Relaxed surfaces of CuGaTeSe (I212121)

Miller indices refer to the conventional cell with roughly a = 17.4 Å, b = 5.8 Å, c = 11.5 Å. A slab's termination, or an adsorbate's site, needn't be the most stable one. Unless it was free, the lattice is the bulk crystal's, which may come from another functional.

A (310) slab (18 Cu, 18 Ga, 18 Se and 18 Te atoms), relaxed in r2SCAN+rVV10 with the first 24 atoms held:
72
Lattice="11.5041 0 0 -5.7521 12.286 0 0 0 24.7017" pbc="T T F"
Cu 7.219 0.916 11.225
Ga 1.46 0.975 11.244
Te 2.876 3.163 11.23
Cu 1.244 5.121 11.32
Ga 7.064 5.121 11.32
Te -2.876 7.218 11.27
Se -2.876 11.274 11.31
Se 2.876 11.254 11.33
Te 8.628 3.024 11.369
Te 2.876 7.078 11.41
Cu -4.285 9.325 11.414
Ga 1.46 9.267 11.395
Te 5.752 0.983 13.325
Se 5.764 9.221 13.333
Cu -1.467 11.17 13.258
Ga 4.292 11.189 13.317
Te 0 1.069 13.41
Ga 4.292 3.149 13.418
Se -0.012 5.087 13.372
Se 5.764 5.117 13.401
Ga -1.312 7.169 13.367
Cu 4.509 7.169 13.367
Se -0.012 9.251 13.363
Cu -1.467 3.168 13.476
Te 2.988 11.212 6.845
Te 2.942 3.033 6.872
Se -2.813 7.084 6.888
Te -2.764 11.311 7.033
Te 8.689 3.118 7.127
Se 2.963 7.099 7.272
Ga -3.759 9.013 7.735
Cu 1.727 1.076 7.818
Cu 1.953 9.171 7.788
Ga 7.586 0.885 7.89
Ga 1.856 5.055 7.872
Cu 7.616 5.298 7.897
Cu -1.693 7.123 8.994
Cu 4.277 3.128 9.066
Ga 4.356 7.124 9.247
Cu 4.053 11.406 9.171
Se -0.061 0.988 9.317
Ga -1.31 3.115 9.256
Se 5.729 5.097 9.28
Se -0.069 5.229 9.298
Te -0.053 9.156 9.272
Te 5.727 9.348 9.315
Ga -1.449 11.376 9.291
Se 5.696 1.108 9.353
Ga 1.483 5.102 15.35
Te 2.83 7.339 15.332
Se 2.837 3.069 15.375
Se 8.582 3.152 15.417
Te -2.896 7.092 15.446
Ga 7.132 9.254 15.38
Te -2.91 11.411 15.363
Ga 7.251 1.113 15.466
Cu 6.985 5.063 15.522
Te 2.841 11.166 15.488
Cu 1.03 9.288 15.575
Cu 1.272 1.189 15.65
Cu 4.703 3.073 16.812
Ga -1.019 2.89 16.856
Cu -0.91 7.368 16.937
Ga -0.832 11.141 16.871
Cu 4.882 11.313 16.938
Ga 4.805 7.112 16.965
Se 5.827 1.041 17.417
Se 5.879 9.215 17.447
Te 0.12 5.115 17.576
Se 0.06 1.018 17.694
Te 5.877 5.016 17.839
Se 0.127 9.249 17.795

A (201) slab (18 Cu, 18 Ga, 18 Se and 18 Te atoms), relaxed in r2SCAN+rVV10:
72
Lattice="5.7925 0 0 0 28.8302 0 0 0 24.6357" pbc="T T F"
Se 5.7 5.639 7.282
Se 3.292 24.268 7.505
Se 5.726 9.661 7.617
Te 0.033 13.62 7.872
Ga 4.739 7.575 8.11
Te 2.885 27.997 8.114
Cu 1.589 23.039 8.272
Te 0.063 17.657 8.473
Te 2.951 3.336 8.589
Cu 1.788 25.717 8.585
Ga 4.679 11.556 8.669
Cu 4.682 15.497 9.061
Ga 1.745 1.185 9.217
Ga 1.3 5.284 9.189
Te 5.673 21.65 9.301
Te 2.715 7.466 9.639
Cu 4.486 19.374 9.61
Ga 4.249 23.837 9.648
Cu 1.23 9.574 9.666
Se 2.755 11.417 10.103
Cu 1.236 13.429 10.126
Se 0.021 25.718 10.108
Ga 4.418 27.693 10.219
Se 2.771 15.322 10.451
Se 5.638 0.989 10.613
Ga 1.378 17.351 10.637
Cu 4.342 3.064 10.742
Se 5.704 5.008 11.194
Se 2.777 19.364 11.164
Ga 1.361 21.33 11.462
Cu 4.291 6.936 11.589
Te 5.704 9.049 11.797
Te 2.844 23.455 11.854
Cu 1.305 25.458 12.137
Ga 4.071 11.062 12.167
Te 5.73 13.085 12.318
Te 2.842 27.5 12.318
Cu 1.305 0.713 12.499
Ga 4.071 15.108 12.469
Te 2.844 2.716 12.782
Te 5.704 17.122 12.839
Cu 4.291 19.234 13.047
Ga 1.361 4.84 13.174
Se 5.704 21.162 13.442
Se 2.777 6.806 13.472
Cu 4.342 23.106 13.894
Ga 1.378 8.82 13.998
Se 5.638 25.182 14.023
Se 2.771 10.848 14.185
Ga 4.418 27.308 14.417
Se 0.021 0.453 14.527
Cu 1.236 12.742 14.51
Se 2.755 14.753 14.533
Ga 4.249 2.333 14.988
Cu 4.486 6.796 15.025
Cu 1.23 16.596 14.97
Te 2.715 18.704 14.996
Te 5.673 4.52 15.335
Ga 1.3 20.886 15.447
Ga 1.745 24.986 15.419
Cu 4.682 10.673 15.575
Ga 4.679 14.614 15.967
Te 2.951 22.834 16.046
Cu 1.788 0.453 16.051
Te 0.063 8.514 16.162
Cu 1.589 3.132 16.364
Ga 4.739 18.595 16.526
Te 2.885 27.003 16.522
Te 0.033 12.55 16.764
Se 5.726 16.509 17.019
Se 3.292 1.902 17.13
Se 5.7 20.532 17.354

A (302) slab (36 Cu, 36 Ga, 36 Se and 36 Te atoms), relaxed in r2SCAN+rVV10:
144
Lattice="5.7925 0 0 0 48.9724 0 0 0 24.7383" pbc="T T F"
Te 2.948 45.979 6.817
Te 2.971 13.288 6.867
Te 2.972 17.396 6.992
Se 2.98 29.61 7
Se 2.946 1.141 7.072
Se 2.829 9.236 7.056
Te 2.955 21.47 7.116
Te 2.859 41.838 7.064
Se 2.951 5.217 7.201
Se 2.918 25.676 7.158
Se 2.938 33.66 7.229
Te 2.86 37.63 7.158
Cu 1.88 48.106 7.616
Cu 1.925 3.151 7.67
Ga 1.831 7.208 7.807
Cu 1.832 15.302 7.841
Ga 1.89 27.761 7.814
Ga 1.747 44.061 7.848
Ga 1.83 11.292 7.853
Cu 1.739 19.4 7.876
Ga 1.87 23.67 7.88
Cu 2.023 31.568 7.855
Cu 1.724 35.508 7.976
Ga 1.694 39.75 7.996
Ga 4.099 0.999 9.116
Cu 4.198 9.437 9.055
Cu 4.239 13.389 9.087
Cu 4.015 45.812 9.15
Te 5.657 47.842 9.102
Te 5.77 3.046 9.224
Ga 4.315 17.312 9.154
Cu 3.889 29.716 9.205
Ga 4.175 33.737 9.218
Cu 4.353 41.849 9.199
Ga 4.196 5.071 9.301
Se 5.698 11.341 9.313
Se 5.75 15.302 9.302
Cu 4.106 25.593 9.262
Te 5.696 31.579 9.27
Ga 4.339 37.644 9.339
Se 5.657 43.907 9.336
Te 5.623 7.305 9.374
Se 5.758 19.346 9.384
Ga 4.324 21.276 9.364
Te 5.631 27.67 9.367
Se 5.619 39.789 9.449
Te 5.663 23.576 9.452
Se 5.719 35.675 9.461
Se 2.832 1.028 11.242
Te 2.802 9.185 11.196
Te 2.773 41.846 11.236
Ga 1.417 48.013 11.195
Cu 1.529 3.053 11.255
Se 2.778 5.13 11.295
Te 2.903 13.321 11.282
Ga 1.287 15.405 11.342
Cu 1.453 19.54 11.264
Se 2.842 21.506 11.33
Se 2.81 25.579 11.324
Ga 1.314 44.033 11.329
Se 2.814 45.959 11.258
Cu 1.369 7.077 11.415
Ga 1.262 11.293 11.386
Te 2.904 17.448 11.385
Cu 1.525 23.527 11.389
Ga 1.447 27.612 11.446
Se 2.836 29.621 11.381
Te 2.757 37.775 11.428
Cu 1.22 39.825 11.436
Ga 1.333 31.596 11.456
Te 2.841 33.726 11.498
Cu 1.243 35.704 11.48
Te 5.737 3.086 13.24
Cu 4.139 1.108 13.258
Ga 4.229 5.215 13.283
Ga 4.343 9.199 13.293
Cu 4.421 13.285 13.349
Cu 4.266 29.735 13.323
Cu 4.116 45.959 13.303
Te 5.653 48.009 13.31
Se 5.732 7.19 13.357
Se 5.706 11.232 13.414
Se 5.738 15.306 13.409
Te 0.007 19.363 13.353
Ga 4.183 21.407 13.396
Ga 4.158 25.518 13.352
Se 5.674 31.682 13.444
Ga 4.21 41.751 13.409
Cu 4.35 17.271 13.474
Te 0.007 23.49 13.456
Te 5.698 27.626 13.542
Cu 4.425 33.759 13.483
Se 5.728 35.783 13.496
Ga 4.314 37.771 13.544
Se 5.711 39.825 13.481
Te 5.67 43.937 13.503
Se 2.822 1.137 15.277
Te 2.767 13.235 15.287
Se 2.722 45.994 15.29
Te 2.735 9.141 15.372
Ga 1.428 15.536 15.375
Se 2.861 17.466 15.355
Se 2.854 21.51 15.437
Se 2.802 25.471 15.426
Te 2.726 29.506 15.364
Ga 1.299 31.74 15.437
Se 2.761 41.877 15.402
Ga 1.442 48.14 15.399
Ga 1.279 3.074 15.52
Te 2.8 5.232 15.468
Cu 0.992 7.095 15.534
Cu 1.209 11.218 15.476
Te 2.874 33.766 15.514
Cu 1.457 43.935 15.54
Ga 1.418 19.5 15.584
Ga 1.202 35.812 15.622
Te 2.76 37.942 15.636
Cu 1.119 39.972 15.589
Cu 1.343 23.423 15.652
Cu 1.302 27.375 15.683
Ga 4.59 46.033 16.742
Cu 4.62 1.304 16.762
Cu 4.919 5.243 16.883
Ga 4.786 9.05 16.924
Ga 4.766 13.142 16.859
Cu 4.635 17.411 16.862
Cu 4.729 21.51 16.897
Ga 4.726 25.519 16.885
Ga 4.727 29.603 16.931
Ga 4.643 41.723 16.89
Cu 4.821 33.66 17.068
Cu 4.776 37.678 17.122
Se 0.042 3.151 17.51
Se 0.055 31.594 17.537
Se 0.021 11.136 17.58
Te 0.059 15.342 17.623
Te 5.756 48.154 17.58
Se 0.084 7.201 17.739
Te 0.076 19.416 17.746
Se 5.725 27.575 17.682
Se 0.05 35.671 17.667
Te 5.755 43.946 17.674
Te 0.075 23.523 17.871
Te 0.051 39.805 17.922

A (012) slab (36 Cu, 36 Ga, 36 Se and 36 Te atoms), relaxed in r2SCAN+rVV10:
144
Lattice="16.3266 0 0 0 17.3723 0 0 0 24.7399" pbc="T T F"
Te 10.2 1.484 6.926
Te 2.086 7.292 6.931
Te 6.189 13.119 6.892
Se 6.212 1.509 7.014
Se 6.126 7.255 7.031
Te 10.22 7.321 6.999
Te 2.053 1.453 7.088
Se 2.001 12.905 7.092
Te 14.306 13.024 7.105
Se 10.115 13.102 7.12
Se 14.291 7.254 7.3
Se 14.42 1.483 7.355
Cu 12.344 0.471 7.704
Cu 12.079 12.02 7.744
Cu 8.106 0.338 7.792
Ga 4.265 6.169 7.837
Cu 8.086 6.256 7.781
Ga 4.133 12.022 7.782
Ga 4.334 0.534 7.908
Cu 12.263 6.159 7.889
Ga 16.316 6.188 7.885
Ga 0.072 11.8 7.937
Cu 8.199 11.937 7.851
Ga 0.01 0.388 8.294
Cu 6.047 2.626 9.11
Cu 6.267 8.437 9.11
Cu 2.083 14.284 9.077
Ga 10.104 14.331 9.116
Ga 10.241 2.707 9.157
Cu 1.998 8.484 9.241
Ga 10.09 8.512 9.246
Cu 6.271 14.217 9.212
Se 8.131 15.826 9.243
Cu 2.233 2.82 9.265
Ga 14.114 2.906 9.3
Te 8.093 4.244 9.291
Se 4.151 4.306 9.345
Se 12.162 4.283 9.295
Ga 14.256 8.654 9.294
Te 4.13 9.934 9.31
Se 8.119 10.034 9.263
Se 0.064 15.617 9.315
Te 12.178 15.955 9.324
Se 0.055 9.951 9.406
Te 12.173 10.155 9.398
Ga 14.215 14.387 9.359
Te 4.157 15.764 9.351
Te 0.085 4.23 9.498
Cu 0.127 17.318 11.018
Se 2.087 1.369 11.246
Cu 12.152 5.734 11.208
Ga 8.121 11.459 11.245
Cu 16.242 11.529 11.244
Ga 8.299 17.296 11.188
Te 14.289 1.28 11.342
Se 10.23 1.419 11.293
Ga 4.093 5.73 11.35
Se 2.061 7.111 11.255
Se 10.22 7.166 11.339
Te 2.081 12.91 11.265
Se 6.145 12.926 11.273
Se 14.296 12.941 11.325
Te 6.131 1.443 11.358
Ga 8.25 5.713 11.441
Te 14.292 7.109 11.404
Te 6.153 7.324 11.43
Te 10.232 12.99 11.403
Ga 4.235 11.424 11.461
Cu 12.341 11.536 11.52
Ga 4.042 17.244 11.518
Cu 12.111 17.297 11.491
Cu 0.093 5.724 11.574
Cu 10.151 2.85 13.22
Ga 2.123 8.558 13.221
Cu 10.381 8.611 13.249
Cu 6.072 14.411 13.166
Ga 1.93 2.737 13.279
Te 12.26 4.304 13.337
Ga 14.243 14.4 13.299
Te 8.2 15.795 13.336
Te 0.013 16.01 13.31
Se 8.196 4.255 13.415
Te 8.203 9.967 13.398
Te 0.034 10.129 13.382
Se 12.262 10.105 13.447
Ga 2.073 14.416 13.39
Se 12.272 15.852 13.401
Cu 6.25 2.843 13.496
Ga 14.371 2.773 13.495
Se 0.021 4.24 13.467
Te 4.084 4.223 13.475
Se 4.079 10.055 13.493
Cu 10.34 14.42 13.531
Se 4.104 15.797 13.485
Ga 14.193 8.61 13.552
Cu 6.038 8.632 13.722
Te 6.081 12.916 15.242
Se 6.11 1.265 15.334
Te 10.319 1.469 15.342
Te 2.036 1.248 15.43
Ga 8.277 5.701 15.381
Se 6.101 6.931 15.425
Te 2.008 7.078 15.389
Te 10.314 7.269 15.416
Ga 8.378 11.592 15.44
Te 14.399 12.93 15.449
Se 2.015 12.992 15.395
Se 10.33 12.969 15.445
Ga 8.236 17.34 15.446
Se 14.373 1.348 15.477
Cu 16.221 5.531 15.528
Se 14.361 7.139 15.497
Cu 3.933 11.506 15.474
Cu 4.167 17.17 15.499
Ga 12.402 17.198 15.494
Ga 12.388 5.645 15.623
Cu 0.119 11.312 15.63
Ga 12.251 11.393 15.583
Cu 16.225 17.123 15.63
Cu 4.083 5.598 15.662
Ga 6.156 9.075 16.446
Ga 6.093 3.113 16.803
Ga 1.831 9.221 16.832
Cu 14.293 3.25 16.889
Cu 14.386 9.024 16.948
Cu 10.229 14.845 16.851
Ga 1.9 14.856 16.902
Ga 6.176 14.874 16.855
Ga 2.033 3.336 16.958
Cu 10.413 3.334 16.996
Cu 10.148 9.157 17.036
Cu 14.406 14.942 16.959
Se 8.072 10.169 17.385
Se 8.201 15.941 17.44
Se 4.165 4.219 17.648
Te 8.186 4.338 17.635
Se 12.377 4.416 17.62
Te 4.112 10.139 17.652
Se 16.28 10.195 17.726
Se 0.039 15.942 17.709
Te 12.272 16.007 17.741
Te 16.303 4.432 17.848
Te 12.292 10.17 17.814
Te 4.079 15.979 17.809

A (011) slab (12 Cu, 12 Ga, 12 Se and 12 Te atoms), relaxed in r2SCAN+rVV10 with the first 18 atoms held:
48
Lattice="10.8131 0 0 -3.142 10.3466 0 0 0 24.156" pbc="T T F"
Te -0.306 1.804 10.505
Te 5.809 5.287 10.505
Se 1.09 8.785 10.505
Ga 3.37 4.545 11.095
Ga -1.194 8.143 11.082
Ga 8.091 1.16 11.241
Se 3.469 2.203 11.822
Se 4.923 9.116 11.812
Te -1.221 5.646 11.852
Cu 2.656 8.461 12.304
Cu 1.235 1.665 12.533
Cu 7.247 4.896 12.561
Se 7.314 2.549 13.092
Te 2.595 6.048 13.092
Te -2.103 9.531 13.092
Cu 5.049 1.931 13.623
Cu 6.393 8.623 13.651
Cu 0.304 5.289 13.88
Te 2.92 0.912 7.506
Te 4.449 7.63 7.535
Se 9.211 4.411 7.622
Cu 2.377 3.144 8.234
Cu 8.509 6.42 8.33
Cu 3.703 9.785 8.25
Cu 0.885 0.406 8.829
Cu 7.229 4.142 8.811
Cu 2.397 7.567 8.986
Te 6.524 1.648 9.194
Se 1.858 5.11 9.24
Se 8.026 8.447 9.222
Ga -0.442 4.328 9.713
Ga 4.077 0.847 9.836
Ga 5.677 7.854 9.826
Se 0.233 2.946 14.313
Se 6.437 6.333 14.284
Te 1.799 9.809 14.265
Ga 8.794 2.095 15.004
Ga 4.199 5.587 15.119
Ga -0.563 8.952 15.118
Ga 2.016 2.038 15.592
Ga 8.247 5.65 15.657
Te 4.336 3.092 15.837
Se -0.434 6.637 15.797
Ga 3.646 8.921 15.779
Te 5.939 9.984 15.853
Se 1.834 0.073 16.844
Se 3.446 6.922 16.935
Te 8.03 3.537 17.009

A (301) slab (12 Cu, 12 Ga, 12 Se and 12 Te atoms), relaxed in r2SCAN+rVV10 with the first 18 atoms held:
48
Lattice="5.7925 0 0 2.8963 19.3191 0 0 0 24.1595" pbc="T T F"
Cu 4.344 7.933 10.389
Cu 1.592 1.289 10.48
Cu 7.097 14.177 10.499
Se 2.875 3.232 11.104
Se 5.771 9.717 11.142
Te 2.836 16.134 11.123
Cu 7.097 18.09 11.747
Cu 4.488 11.66 11.766
Cu 1.448 5.016 11.857
Te 2.896 7.068 12.302
Te 5.793 0.654 12.354
Se 5.793 13.571 12.429
Ga 4.344 2.734 13.006
Ga 1.359 9.033 13.057
Ga 4.434 15.489 13.088
Se 5.814 4.558 13.739
Te 2.957 10.996 13.709
Se 5.814 17.434 13.68
Te 5.839 10.868 7.131
Te 2.921 17.244 7.068
Se 2.929 4.5 7.338
Te 5.946 1.933 8.363
Se 2.995 8.403 8.438
Ga 4.817 12.762 8.449
Ga 1.979 6.275 8.481
Se 5.933 14.843 8.484
Ga 7.599 19.027 8.475
Ga 4.406 16.627 9.084
Ga 4.29 3.781 9.16
Ga 7.223 10.107 9.176
Se 5.716 18.622 9.865
Te 5.74 5.85 9.966
Te 2.826 12.241 9.95
Ga 4.349 6.466 14.41
Ga 7.107 12.937 14.426
Ga 4.3 19.252 14.458
Se 5.721 8.458 14.942
Te 2.825 2.082 15.082
Te 2.841 14.964 15.147
Cu 7.553 17.383 15.236
Cu 1.732 4.466 15.327
Cu 4.799 10.703 15.343
Cu 1.491 7.095 15.876
Cu 4.548 0.618 15.959
Cu 4.481 13.385 15.993
Se 6.234 12.1 16.506
Se 3.321 18.555 16.521
Te 3.34 5.799 16.707
